Relaxed surfaces of PrPt (Cmcm)

Miller indices refer to the conventional cell with roughly a = 3.9 Å, b = 10.9 Å, c = 4.5 Å. A slab's termination, or an adsorbate's site, needn't be the most stable one. Unless it was free, the lattice is the bulk crystal's, which may come from another functional.

A (010) slab with H added as an adsorbate (HPr8Pt8), relaxed in RPBE with the first 8 atoms held:
17
Lattice="3.9992 4.6331 0 -3.9992 4.6331 0 0 0 24.1461" pbc="T T F"
Pr 0 1.158 6.602
Pr 0 5.791 6.602
Pt -2 3.475 7.127
Pt 2 3.475 7.127
Pt -2 5.791 8.989
Pt 2 5.791 8.989
Pr 0 3.475 9.566
Pr 0 8.108 9.566
Pr -2 5.791 12.072
Pr 2 5.791 12.073
Pt 0 3.392 12.703
Pt 0 8.191 12.703
Pt -0.001 5.791 14.444
Pt -0.002 1.158 14.779
Pr -2.001 3.475 15.061
Pr 1.998 3.474 15.061
H -0.016 1.158 16.422

A (010) slab with H added as an adsorbate (HPr8Pt8), relaxed in RPBE with the first 8 atoms held:
17
Lattice="3.9992 4.6331 0 -3.9992 4.6331 0 0 0 24.1461" pbc="T T F"
Pr 0 1.158 6.602
Pr 0 5.791 6.602
Pt -2 3.475 7.127
Pt 2 3.475 7.127
Pt -2 5.791 8.989
Pt 2 5.791 8.989
Pr 0 3.475 9.566
Pr 0 8.108 9.566
Pr -2 5.791 12.098
Pr 2 5.791 12.082
Pt 0 3.475 12.669
Pt 0 8.108 12.669
Pt 0.194 1.158 14.582
Pt -0.194 5.791 14.582
Pr -2 3.252 15.056
Pr 2 3.698 15.056
H -2 5.791 15.207

A (010) slab with CH3 added as an adsorbate (CH3Pr8Pt8), relaxed in RPBE with the first 8 atoms held:
20
Lattice="3.9992 4.6331 0 -3.9992 4.6331 0 0 0 24.1461" pbc="T T F"
Pr 0 1.158 6.602
Pr 0 5.791 6.602
Pt -2 3.475 7.127
Pt 2 3.475 7.127
Pt -2 5.791 8.989
Pt 2 5.791 8.989
Pr 0 3.475 9.566
Pr 0 8.108 9.566
Pr -2.003 5.792 12.096
Pr 1.996 5.791 12.096
Pt -0.006 3.475 12.634
Pt -0.003 8.108 12.679
Pt -0.005 1.244 14.423
Pt -0.004 5.705 14.423
Pr -2.187 3.475 15.208
Pr 2.175 3.475 15.215
C -0.084 8.109 17.305
H 3.39 4.367 17.71
H -0.601 7.215 17.714
H 0.88 8.115 17.859

A (010) slab with CH3 added as an adsorbate (CH3Pr8Pt8), relaxed in RPBE with the first 8 atoms held:
20
Lattice="3.9992 4.6331 0 -3.9992 4.6331 0 0 0 24.1461" pbc="T T F"
Pr 0 1.158 6.602
Pr 0 5.791 6.602
Pt -2 3.475 7.127
Pt 2 3.475 7.127
Pt -2 5.791 8.989
Pt 2 5.791 8.989
Pr 0 3.475 9.566
Pr 0 8.108 9.566
Pr -2.014 5.819 12.077
Pr 2.004 5.821 12.08
Pt -0.006 3.453 12.675
Pt -0.008 8.255 12.725
Pt -0.012 5.81 14.437
Pt -0.023 1.098 14.835
Pr -2.008 3.487 15.037
Pr 1.981 3.473 15.032
C -0.076 2.039 16.829
H 0 3.156 16.933
H -1.008 1.777 17.363
H 0.734 1.646 17.465

A (010) slab with CH3 added as an adsorbate (CH3Pr8Pt8), relaxed in RPBE with the first 8 atoms held:
20
Lattice="3.9992 4.6331 0 -3.9992 4.6331 0 0 0 24.1461" pbc="T T F"
Pr 0 1.158 6.602
Pr 0 5.791 6.602
Pt -2 3.475 7.127
Pt 2 3.475 7.127
Pt -2 5.791 8.989
Pt 2 5.791 8.989
Pr 0 3.475 9.566
Pr 0 8.108 9.566
Pr -2.004 5.827 12.095
Pr 1.995 5.756 12.094
Pt 0.073 8.109 12.648
Pt -0.08 3.475 12.651
Pt -0.006 1.156 14.431
Pt -0.011 5.796 14.431
Pr -2.005 3.475 15.094
Pr 1.979 3.482 15.306
C 1.906 3.498 17.812
H 0.952 3.107 18.213
H 2.041 4.513 18.232
H -1.293 7.494 18.236
